Relaxed structures: Al0.9375Ga0.0625N/In0.0625Al0.9375N on Al0.25Ga0.75N(10−10)

Each layer is strained to the substrate's lattice, and an alloy is one quasirandom cell.

Bulk Al0.9375Ga0.0625N, strained in its (10-10) plane (15 Al, 1 Ga and 16 N atoms), relaxed in r2SCAN+rVV10:
32
Lattice="10.256 0 0 0 6.324 0 0 -3.162 5.3133" pbc="T T T"
N 0.646 1.582 0.9
Al 3.841 1.58 0.891
N 5.769 1.579 0.903
Al 8.968 1.582 0.89
N 0.646 4.742 0.9
Al 3.841 4.744 0.891
N 5.769 4.745 0.903
Al 8.968 4.742 0.89
N 8.319 3.162 1.717
Al 1.275 0 1.766
N 3.207 0 1.755
Al 6.403 0 1.767
N 8.341 0 1.754
Al 1.287 3.162 1.761
N 3.216 3.162 1.753
Al 6.393 3.162 1.765
Al 3.841 0 3.545
Al 8.969 0 3.545
Al 3.838 3.162 3.547
Ga 8.976 3.162 3.549
N 0.647 0 3.557
N 5.768 0 3.555
N 0.707 3.162 3.559
N 5.773 3.162 3.558
Al 1.288 -1.575 4.427
N 3.217 -1.578 4.414
Al 6.393 -1.578 4.425
N 8.318 -1.546 4.431
N 8.318 1.545 4.431
Al 1.288 1.575 4.427
N 3.217 1.578 4.414
Al 6.393 1.578 4.425

Bulk In0.0625Al0.9375N, strained in its (10-10) plane (In0.0625Al0.9375N), relaxed in r2SCAN+rVV10:
{"group": "Cm", "cell": {"a": 10.74, "b": 6.324, "c": 10.256, "beta": 90.0}, "sites": [["Al", "2a", 0.1644, 0.5, 0.6204], ["Al", "2a", 0.165, 0.5, 0.1298], ["Al", "2a", 0.1662, 0, 0.6269], ["Al", "2a", 0.1663, 0, 0.1263], ["Al", "2a", 0.3327, 0, 0.3752], ["Al", "2a", 0.3336, 0.5, 0.3763], ["Al", "2a", 0.3344, 0, 0.8772], ["Al", "4b", 0.083, 0.2524, 0.8774], ["Al", "4b", 0.084, 0.2489, 0.3752], ["Al", "4b", 0.4172, 0.2473, 0.13], ["Al", "4b", 0.4174, 0.2468, 0.6202], ["In", "2a", 0.3347, 0.5, 0.8721], ["N", "2a", 0.1535, 0.5, 0.9446], ["N", "2a", 0.1645, 0.5, 0.4338], ["N", "2a", 0.1654, 0, 0.9363], ["N", "2a", 0.1656, 0, 0.4386], ["N", "2a", 0.3329, 0, 0.1892], ["N", "2a", 0.3343, 0.5, 0.1869], ["N", "2a", 0.3344, 0.5, 0.6642], ["N", "2a", 0.3346, 0, 0.6869], ["N", "4b", 0.0838, 0.2512, 0.6871], ["N", "4b", 0.0849, 0.2483, 0.189], ["N", "4b", 0.4164, 0.248, 0.4337], ["N", "4b", 0.4221, 0.2303, 0.9449]]}

A superlattice of the two layers (60 Al, 2 Ga, 2 In and 64 N atoms), relaxed in r2SCAN:
128
Lattice="10.256 0 0 0 6.324 0 0 0 21.3668" pbc="T T T"
N 0.642 1.566 0.927
Al 3.837 1.578 0.876
N 5.766 1.576 0.885
Al 8.964 1.571 0.874
Al 3.837 4.746 0.876
N 5.766 4.748 0.885
N 0.642 4.758 0.927
Al 8.964 4.753 0.874
N 3.207 0 1.749
N 3.214 3.162 1.741
Al 6.389 3.162 1.748
N 8.317 3.162 1.693
Al 1.274 0 1.788
Al 6.397 0 1.759
N 8.332 0 1.751
Al 1.282 3.162 1.759
Al 3.84 0 3.538
N 5.765 0 3.547
Al 8.964 0 3.54
Al 3.836 3.162 3.537
N 5.772 3.162 3.545
Ga 8.971 3.162 3.535
N 0.643 0 3.566
N 0.704 3.162 3.556
N 8.313 1.547 4.424
Al 1.285 1.574 4.422
N 3.215 1.578 4.409
Al 6.389 1.578 4.419
Al 1.285 4.75 4.422
N 3.215 4.746 4.409
Al 6.389 4.746 4.419
N 8.313 4.777 4.424
N 0.642 1.576 6.201
Al 3.839 1.581 6.201
N 5.766 1.582 6.212
Al 8.962 1.58 6.198
N 0.642 4.748 6.201
Al 3.839 4.743 6.201
N 5.766 4.742 6.212
Al 8.962 4.744 6.198
N 8.316 0 7.034
Al 1.273 3.162 7.047
Al 1.282 0 7.068
N 3.213 0 7.072
Al 6.389 0 7.081
N 3.206 3.162 7.066
Al 6.397 3.162 7.078
N 8.333 3.162 7.061
N 0.642 3.162 8.812
Al 8.966 3.162 8.849
N 0.709 0 8.871
Al 3.832 0 8.871
N 5.768 0 8.879
Ga 8.972 0 8.872
Al 3.836 3.162 8.858
N 5.76 3.162 8.866
Al 1.278 1.615 9.706
N 3.216 1.587 9.748
Al 6.393 1.589 9.74
N 8.307 1.623 9.745
Al 1.278 4.709 9.706
N 3.216 4.737 9.748
Al 6.393 4.735 9.74
N 8.307 4.701 9.745
N 0.57 1.721 11.435
N 0.57 4.603 11.435
Al 3.898 1.602 11.529
N 5.81 1.596 11.542
Al 8.927 1.608 11.529
Al 3.898 4.722 11.529
N 5.81 4.728 11.542
Al 8.927 4.716 11.529
In 1.305 0 12.377
N 3.44 0 12.413
Al 6.403 0 12.422
N 8.35 0 12.409
Al 1.265 3.162 12.402
N 3.214 3.162 12.414
Al 6.412 3.162 12.439
N 8.319 3.162 12.443
Al 3.894 0 14.236
N 5.811 0 14.236
Al 8.932 0 14.231
N 0.658 3.162 14.219
Al 3.83 3.162 14.22
N 5.762 3.162 14.229
Al 8.966 3.162 14.222
N 0.578 0 14.342
Al 1.264 1.568 15.109
N 3.213 1.575 15.1
Al 6.413 1.587 15.101
N 8.324 1.591 15.092
N 3.213 4.749 15.1
Al 6.413 4.737 15.101
N 8.324 4.733 15.092
Al 1.264 4.756 15.109
N 0.574 1.463 16.844
N 0.574 4.861 16.844
Al 3.896 1.563 16.885
N 5.811 1.571 16.899
Al 8.93 1.565 16.891
Al 3.896 4.761 16.885
N 5.811 4.753 16.899
Al 8.93 4.759 16.891
Al 1.265 0 17.778
N 3.215 0 17.767
Al 6.412 0 17.79
N 8.32 0 17.788
In 1.304 3.162 17.822
N 3.439 3.162 17.777
Al 6.404 3.162 17.787
N 8.35 3.162 17.786
N 0.653 0 19.592
Al 3.832 0 19.569
N 5.763 0 19.578
Al 8.963 0 19.571
Al 3.898 3.162 19.599
N 5.815 3.162 19.601
Al 8.924 3.162 19.61
N 0.569 3.162 19.796
N 3.208 1.585 20.446
N 3.208 4.739 20.446
Al 1.267 1.567 20.512
Al 6.406 1.569 20.463
N 8.325 1.563 20.454
Al 1.267 4.757 20.512
Al 6.406 4.755 20.463
N 8.325 4.761 20.454
